Relaxed point defects in Mg4CdS5 (I-4m2)

Each is one defect in a periodic cell, named by the atoms that it adds and removes. Nearby atoms may have rearranged, and its site needn't be the most stable one. Unless it was free, the lattice is the bulk crystal's, which may come from another functional.

Cd in place of one S atom (Cd10Mg36S44, charge +4), relaxed in r2SCAN:
90
Lattice="12.1104 0 0 0 12.1104 0 6.0552 6.0552 14.2397" pbc="T T T"
S 4.019 2.024 1.468
S 8.089 2.027 1.464
S 4.085 10.072 1.508
S 8.029 10.073 1.507
S 12.114 10.104 1.528
S 4.041 6.073 1.553
S 8.06 6.074 1.55
S 12.107 6.054 1.572
Mg 6.056 2.061 2.802
Cd 12.118 12.198 2.826
Mg 2.059 6.07 2.924
Mg 6.051 6.073 2.935
Mg 10.042 6.074 2.922
Mg 2.187 9.902 2.903
Mg 9.93 9.907 2.901
Mg 6.057 10.053 2.936
Mg 2.744 2.137 3.427
Mg 9.373 2.14 3.416
S 6.051 4.015 4.293
S 6.054 8.074 4.338
S 1.994 12.096 4.319
S 10.124 12.101 4.312
S 6.058 12.153 4.25
S 2.026 4.122 4.408
S 10.078 4.126 4.406
S 2.022 8.043 4.362
S 10.089 8.046 4.361
Mg 12.11 8.051 5.75
Mg 12.106 4.095 5.8
Mg 4.098 4.156 5.801
Mg 8.007 4.154 5.798
Mg 4.064 8.065 5.753
Mg 8.046 8.066 5.75
Mg 4.227 12.085 5.86
Mg 7.89 12.087 5.859
Mg 12.111 12.108 5.998
S 12.109 10.047 7.148
S 4.039 10.086 7.131
S 8.069 10.087 7.13
S 4.035 14.159 7.059
S 8.075 14.159 7.059
S 12.11 14.179 7.124
S 4.057 6.109 7.186
S 8.052 6.109 7.182
S 12.11 6.086 7.152
Mg 10.096 6.09 8.53
Mg 14.122 6.089 8.533
Mg 10.084 10.08 8.544
Mg 14.133 10.08 8.544
Mg 6.055 14.169 8.509
Mg 10.081 14.152 8.505
Mg 14.139 14.153 8.505
Mg 6.056 6.095 8.581
Mg 6.054 10.089 8.555
S 10.094 8.088 9.93
S 14.123 8.088 9.932
S 6.054 12.144 9.895
S 10.103 12.13 9.859
S 14.114 12.131 9.859
S 6.056 16.159 9.935
S 10.118 16.157 9.865
S 14.106 16.156 9.868
S 6.054 8.102 9.964
Mg 8.11 12.146 11.231
Mg 16.108 12.146 11.229
Mg 8.134 16.125 11.217
Mg 16.09 16.125 11.22
Mg 8.085 8.104 11.277
Mg 12.107 8.094 11.302
Mg 16.133 8.102 11.276
Mg 12.109 12.12 11.261
Mg 12.111 16.151 11.272
S 8.179 6.046 12.636
S 16.052 6.046 12.639
S 12.111 14.131 12.639
S 12.113 6.061 12.658
S 8.127 10.125 12.665
S 12.105 10.115 12.667
S 16.086 10.125 12.662
S 8.104 14.149 12.678
S 16.121 14.147 12.678
Cd 6.061 17.615 13.644
Cd 6.05 10.552 13.878
Cd 6.057 13.938 14.061
Cd 10.135 10.177 14.215
Cd 14.077 10.18 14.211
Cd 10.148 14.093 14.196
Cd 14.076 14.094 14.193
Cd 10.166 18.116 14.22
Cd 14.063 18.117 14.218

Cd in place of one S atom (Cd10Mg36S44, charge -2), loosely relaxed in r2SCAN:
90
Lattice="12.1104 0 0 0 12.1104 0 6.0552 6.0552 14.2397" pbc="T T T"
Cd 3.935 0.043 0.05
Cd 3.849 4.013 0.027
Cd 4.026 8.064 0.005
Cd 12.124 8.033 0.106
Cd 11.374 3.416 0.445
S 7.99 1.995 1.537
S 12.142 5.955 1.524
S 8.068 6.051 1.544
S 4.043 10.088 1.544
S 8.059 10.083 1.513
S 12.111 10.149 1.473
S 4.065 2.033 1.645
S 4.051 6.052 1.564
Cd 12.439 1.389 1.952
Mg 10.126 10.137 2.841
Mg 10.047 2.345 2.887
Mg 2.003 6.042 2.914
Mg 6.064 6.047 2.933
Mg 10.145 6.083 2.876
Mg 1.984 10.133 2.885
Mg 6.059 10.082 2.915
Mg 6.074 2.009 2.972
Mg 2.349 1.927 3.435
S 10.083 12.204 4.197
S 2.023 8.077 4.31
S 6.053 8.069 4.336
S 10.081 8.126 4.284
S 6.083 4.043 4.374
S 6.111 12.08 4.352
S 2.146 4.13 4.484
S 10.031 4.205 4.459
S 2.27 11.886 4.602
Mg 12.142 12.169 5.536
Mg 12.127 4.058 5.692
Mg 4.024 8.066 5.725
Mg 8.091 8.084 5.707
Mg 12.101 8.105 5.678
Mg 8.155 12.103 5.678
Mg 4.135 4.091 5.848
Mg 8.054 4.081 5.82
Mg 4.244 11.994 5.915
S 12.081 10.154 7.037
S 12.115 14.117 7.034
S 12.099 6.092 7.099
S 8.088 10.103 7.109
S 8.096 14.104 7.112
S 4.071 6.099 7.209
S 8.052 6.11 7.179
S 4.098 14.112 7.153
S 4.11 9.985 7.255
Mg 14.108 14.1 8.446
Mg 10.102 6.071 8.531
Mg 14.097 6.057 8.511
Mg 10.118 10.112 8.489
Mg 14.081 10.11 8.466
Mg 6.114 14.08 8.545
Mg 10.135 14.068 8.477
Mg 6.075 6.079 8.615
Mg 6.131 10.039 8.601
S 10.151 16.092 9.826
S 14.089 16.102 9.84
S 10.096 8.115 9.884
S 14.023 8.094 9.853
S 6.075 12.084 9.936
S 10.056 12.093 9.933
S 14.08 12.122 9.872
S 6.078 16.1 9.896
S 6.072 8.063 10.002
Mg 16.05 8.083 11.247
Mg 8.141 16.019 11.237
Mg 16.118 16.057 11.234
Mg 12.069 8.083 11.34
Mg 12.083 12.091 11.322
Mg 16.118 12.11 11.28
Mg 12.108 16.159 11.311
Mg 8.12 8.116 11.374
Mg 8.05 11.989 11.428
S 8.275 5.954 12.445
S 15.995 5.988 12.473
S 15.966 10.099 12.561
S 12.066 6.057 12.712
S 11.985 10.096 12.73
S 8.074 14.074 12.699
S 12.108 14.128 12.682
S 16.166 14.102 12.682
S 7.866 10.028 12.828
Cd 6.094 6.486 13.776
Cd 14.149 6.054 14.202
Cd 14.061 10.071 14.224
Cd 14.146 14.111 14.216

Cd in place of one S atom (Cd10Mg36S44, charge +3, atomic moments summing to 0.4 μB), relaxed in r2SCAN:
90
Lattice="12.1104 0 0 0 12.1104 0 6.0552 6.0552 14.2397" pbc="T T T"
S 4.053 2.026 1.479
S 8.058 2.027 1.478
S 4.057 10.075 1.531
S 8.055 10.076 1.531
S 12.109 6.048 1.579
S 4.041 6.073 1.551
S 8.063 6.074 1.551
S 12.111 10.102 1.589
Cd 12.113 12.545 2.549
Mg 6.056 2.049 2.877
Mg 2.058 6.067 2.933
Mg 6.052 6.073 2.939
Mg 10.047 6.069 2.931
Mg 2.126 9.951 2.933
Mg 9.986 9.952 2.934
Mg 6.056 10.066 2.932
Mg 2.519 2.11 3.257
Mg 9.595 2.111 3.253
S 6.053 4.033 4.31
S 6.054 8.078 4.336
S 1.963 12.08 4.3
S 6.057 12.132 4.277
S 10.149 12.081 4.298
S 2.025 4.101 4.391
S 10.083 4.102 4.389
S 2.022 8.04 4.363
S 10.089 8.041 4.364
Mg 8.05 8.065 5.749
Mg 4.086 4.109 5.786
Mg 8.023 4.108 5.783
Mg 12.109 4.065 5.788
Mg 12.111 8.049 5.754
Mg 4.059 8.065 5.751
Mg 4.136 12.091 5.792
Mg 7.978 12.092 5.791
Mg 12.111 12.085 5.904
S 12.109 6.064 7.149
S 4.034 10.093 7.123
S 8.076 10.092 7.122
S 12.109 10.052 7.148
S 4.035 14.139 7.079
S 8.077 14.139 7.079
S 12.111 14.143 7.116
S 4.048 6.087 7.167
S 8.061 6.086 7.166
Mg 10.093 6.073 8.533
Mg 14.125 6.073 8.532
Mg 6.056 10.099 8.532
Mg 10.085 10.082 8.539
Mg 14.133 10.082 8.538
Mg 6.056 14.14 8.506
Mg 10.086 14.142 8.506
Mg 14.136 14.142 8.506
Mg 6.055 6.075 8.558
S 6.054 8.096 9.939
S 10.091 8.08 9.929
S 14.127 8.08 9.929
S 6.054 12.128 9.912
S 10.101 12.125 9.878
S 14.116 12.125 9.877
S 6.056 16.145 9.921
S 10.104 16.147 9.888
S 14.117 16.147 9.887
Mg 8.106 16.12 11.248
Mg 16.115 16.12 11.247
Mg 8.076 8.092 11.279
Mg 12.109 8.085 11.304
Mg 16.142 8.091 11.279
Mg 8.104 12.142 11.252
Mg 12.109 12.123 11.276
Mg 16.113 12.142 11.251
Mg 12.11 16.148 11.281
S 8.153 6.048 12.653
S 16.073 6.047 12.654
S 12.113 6.056 12.669
S 8.124 10.112 12.672
S 12.108 10.11 12.669
S 16.094 10.112 12.671
S 8.082 14.138 12.698
S 12.11 14.133 12.66
S 16.14 14.138 12.697
Cd 6.059 17.772 13.821
Cd 6.053 10.528 13.911
Cd 10.137 10.162 14.226
Cd 14.08 10.164 14.224
Cd 6.056 14.038 14.158
Cd 10.129 14.111 14.209
Cd 14.093 14.112 14.207
Cd 10.149 18.119 14.23
Cd 14.077 18.121 14.23

Cd in place of one S atom (Cd10Mg36S44, charge -1, atomic moments summing to 0.4 μB), relaxed in r2SCAN:
90
Lattice="12.1104 0 0 0 12.1104 0 6.0552 6.0552 14.2397" pbc="T T T"
Cd 3.964 4.02 0.025
Cd 8.053 4.013 0.033
Cd 4.041 12.119 0.038
Cd 8.132 12.101 0.02
Cd 12.105 8.057 0.106
S 12.101 5.85 1.416
S 12.108 10.268 1.413
S 4.039 6.052 1.548
S 8.06 6.05 1.55
S 4.042 10.075 1.546
S 8.062 10.072 1.546
S 4.075 2.014 1.603
S 8.049 2.003 1.591
Cd 12.154 1.944 2.014
Mg 1.965 5.995 2.853
Mg 6.049 6.048 2.935
Mg 10.136 6.036 2.859
Mg 1.968 10.097 2.855
Mg 6.051 10.077 2.934
Mg 10.135 10.126 2.853
Mg 6.066 2.008 2.971
Mg 2.314 1.884 3.323
Mg 9.843 2.133 3.271
S 1.995 8.039 4.25
S 6.051 8.063 4.339
S 10.109 8.088 4.255
S 6.06 4.041 4.363
S 2.113 4.083 4.409
S 10.01 12.049 4.393
S 6.062 12.084 4.361
S 9.985 4.208 4.497
S 2.153 11.899 4.518
Mg 12.122 4.029 5.67
Mg 3.999 8.054 5.693
Mg 8.104 8.069 5.694
Mg 12.11 8.066 5.679
Mg 12.11 12.103 5.658
Mg 4.088 4.077 5.804
Mg 7.998 4.104 5.85
Mg 8.039 12.05 5.794
Mg 4.139 12.007 5.866
S 12.119 6.052 7.088
S 12.099 10.083 7.084
S 4.051 14.113 7.129
S 8.065 14.118 7.129
S 12.108 14.118 7.053
S 4.057 6.086 7.172
S 8.048 6.122 7.197
S 4.069 9.992 7.209
S 8.06 10.042 7.166
Mg 14.108 6.04 8.507
Mg 10.121 6.05 8.511
Mg 10.114 10.087 8.507
Mg 14.096 10.077 8.506
Mg 6.058 14.112 8.532
Mg 10.119 14.106 8.48
Mg 14.1 14.123 8.473
Mg 6.05 6.089 8.596
Mg 6.073 10.029 8.598
S 10.149 8.075 9.885
S 14.069 8.054 9.881
S 6.045 12.1 9.912
S 10.089 12.109 9.897
S 14.084 12.12 9.868
S 6.06 16.125 9.907
S 10.134 16.113 9.866
S 14.119 16.12 9.886
S 6.06 8.059 10.019
Mg 16.065 8.047 11.294
Mg 8.158 8.083 11.304
Mg 8.069 12.111 11.316
Mg 12.095 12.086 11.319
Mg 16.106 12.146 11.272
Mg 8.11 16.078 11.264
Mg 16.138 16.107 11.298
Mg 12.119 16.151 11.318
Mg 12.111 8.063 11.35
S 8.26 5.998 12.538
S 16.108 6.011 12.622
S 15.962 10.118 12.554
S 12.139 6.045 12.729
S 8.078 10.102 12.655
S 12.065 10.082 12.728
S 8.054 14.114 12.705
S 12.106 14.119 12.684
S 16.157 14.116 12.704
Cd 6.191 6.556 13.933
Cd 17.995 9.534 13.996
Cd 10.083 14.12 14.226
Cd 14.129 14.114 14.228

One Cd vacancy (Cd17Mg72S90, charge -2), relaxed in r2SCAN:
179
Lattice="-12.1104 -12.1104 0 -2.0184 -10.092 14.2397 -16.1473 8.0736 0" pbc="T T T"
Cd -16.106 -8.116 -0.001
Cd -8.113 -8.114 0.001
Cd -12.109 -4.072 0.004
Cd -16.148 -4.048 0.002
Cd -8.065 -4.047 -0.001
Cd -3.996 -3.996 -0.001
Cd -20.194 0.008 0.001
Cd -16.149 0.033 0.006
Cd -12.111 0.008 0
Cd -12.15 4.077 -0.001
Cd -12.106 -8.253 0.065
Cd -16.148 4.216 0.064
S -12.108 -10.218 1.53
S -20.179 -6.057 1.55
S -16.146 -6.066 1.542
S -12.109 -6.086 1.529
S -8.074 -6.065 1.542
S -20.179 -2.017 1.547
S -16.147 -2.015 1.536
S -12.113 -2.024 1.536
S -8.081 -2.022 1.547
S -20.185 2.03 1.54
S -12.113 2.026 1.54
S -8.082 2.016 1.55
S -16.148 2.05 1.526
S -16.144 6.182 1.528
S -16.148 -10.113 1.552
S -24.217 -6.037 1.551
S -24.217 -2.039 1.552
S -4.039 -1.997 1.551
Mg -18.153 -10.1 2.913
Mg -14.059 -10.11 2.872
Mg -10.158 -10.113 2.874
Mg -18.159 -6.06 2.927
Mg -14.116 -6.074 2.917
Mg -10.102 -6.078 2.918
Mg -6.055 -6.056 2.921
Mg -26.306 -6.035 2.873
Mg -22.216 -6.049 2.919
Mg -22.216 -2.023 2.919
Mg -18.163 -2.013 2.928
Mg -14.13 -2.02 2.923
Mg -10.097 -2.028 2.925
Mg -6.043 -2.016 2.914
Mg -1.948 -1.996 2.868
Mg -18.155 2.038 2.916
Mg -14.143 2.036 2.917
Mg -10.102 2.02 2.926
S -18.176 -12.113 4.33
S -14.14 -12.109 4.338
S -10.071 -12.11 4.34
S -26.233 -8.069 4.321
S -22.202 -8.074 4.327
S -18.167 -8.081 4.325
S -14.134 -8.08 4.324
S -10.079 -8.081 4.327
S -6.049 -8.073 4.327
S -22.192 -4.037 4.332
S -18.16 -4.036 4.326
S -14.128 -4.041 4.319
S -10.102 -4.046 4.324
S -6.062 -4.036 4.326
S -2.025 -4.027 4.319
S -18.162 0.008 4.32
S -14.134 0.002 4.317
S -10.105 -0.006 4.327
Mg -20.192 -12.117 5.72
Mg -16.14 -12.111 5.71
Mg -12.105 -12.107 5.688
Mg -28.259 -8.059 5.698
Mg -24.23 -8.068 5.714
Mg -20.184 -8.077 5.719
Mg -16.14 -8.08 5.713
Mg -12.107 -8.087 5.7
Mg -8.074 -8.081 5.719
Mg -24.221 -4.036 5.722
Mg -20.18 -4.034 5.731
Mg -16.142 -4.038 5.727
Mg -12.117 -4.046 5.726
Mg -8.08 -4.045 5.717
Mg -4.03 -4.031 5.709
Mg -20.179 0.004 5.725
Mg -16.149 0.006 5.726
Mg -12.125 0.001 5.725
S -16.157 -14.127 7.122
S -12.106 -14.12 7.117
S -24.223 -10.089 7.119
S -20.194 -10.099 7.122
S -16.153 -10.094 7.123
S -12.105 -10.094 7.121
S -8.058 -10.09 7.13
S -24.211 -6.06 7.126
S -20.181 -6.063 7.118
S -16.146 -6.063 7.114
S -12.11 -6.068 7.117
S -8.072 -6.055 7.122
S -4.042 -6.045 7.114
S -20.175 -2.013 7.122
S -16.148 -2.016 7.115
S -12.122 -2.022 7.12
S -8.087 -2.025 7.122
S -16.146 2.033 7.108
Mg -18.172 -14.133 8.518
Mg -14.126 -14.129 8.507
Mg -10.089 -14.124 8.514
Mg -26.249 -10.093 8.521
Mg -22.213 -10.096 8.526
Mg -18.17 -10.093 8.518
Mg -14.124 -10.091 8.51
Mg -10.084 -10.091 8.513
Mg -6.039 -10.092 8.54
Mg -14.131 -6.053 8.52
Mg -10.093 -6.063 8.518
Mg -6.051 -6.064 8.525
Mg -2.018 -6.057 8.517
Mg -22.195 -6.047 8.529
Mg -18.161 -6.048 8.527
Mg -18.161 -2.014 8.549
Mg -14.143 -2.019 8.539
Mg -10.108 -2.028 8.522
S -18.17 -16.146 9.916
S -14.129 -16.138 9.908
S -26.246 -12.101 9.91
S -22.215 -12.12 9.917
S -18.175 -12.114 9.916
S -14.125 -12.11 9.911
S -10.083 -12.107 9.917
S -26.24 -8.068 9.912
S -22.203 -8.078 9.915
S -18.165 -8.081 9.911
S -14.126 -8.078 9.913
S -10.087 -8.076 9.92
S -6.048 -8.066 9.918
S -22.194 -4.043 9.919
S -18.162 -4.048 9.899
S -14.133 -4.047 9.911
S -10.1 -4.044 9.918
S -18.162 0.02 9.898
Mg -20.188 -16.156 11.318
Mg -16.142 -16.164 11.32
Mg -12.115 -16.161 11.322
Mg -24.245 -12.122 11.324
Mg -20.196 -12.116 11.316
Mg -16.147 -12.112 11.307
Mg -12.103 -12.108 11.312
Mg -8.054 -12.099 11.323
Mg -24.224 -8.073 11.319
Mg -20.18 -8.06 11.324
Mg -16.149 -8.059 11.322
Mg -12.109 -8.07 11.317
Mg -8.055 -8.086 11.323
Mg -12.131 -4.028 11.324
Mg -28.276 -12.178 11.366
Mg -4.014 -8.141 11.364
Mg -20.162 -3.967 11.366
Mg -16.164 -3.968 11.365
S -16.125 -18.164 12.689
S -12.128 -18.163 12.688
S -24.252 -14.13 12.71
S -20.193 -14.133 12.701
S -16.149 -14.126 12.689
S -12.109 -14.124 12.692
S -8.064 -14.129 12.699
S -24.231 -10.093 12.699
S -20.187 -10.099 12.692
S -16.148 -10.098 12.689
S -12.103 -10.092 12.701
S -8.041 -10.092 12.712
S -3.908 -10.09 12.709
S -20.164 -6.056 12.686
S -16.166 -6.057 12.687
S -12.118 -6.057 12.701
S -8.067 -6.057 12.702
S -16.27 -2.018 12.709
Cd -26.417 -14.129 14.175
Cd -22.239 -14.129 14.236
Cd -10.057 -10.094 14.233
Cd -5.874 -10.092 14.172
Cd -10.093 -6.057 14.237
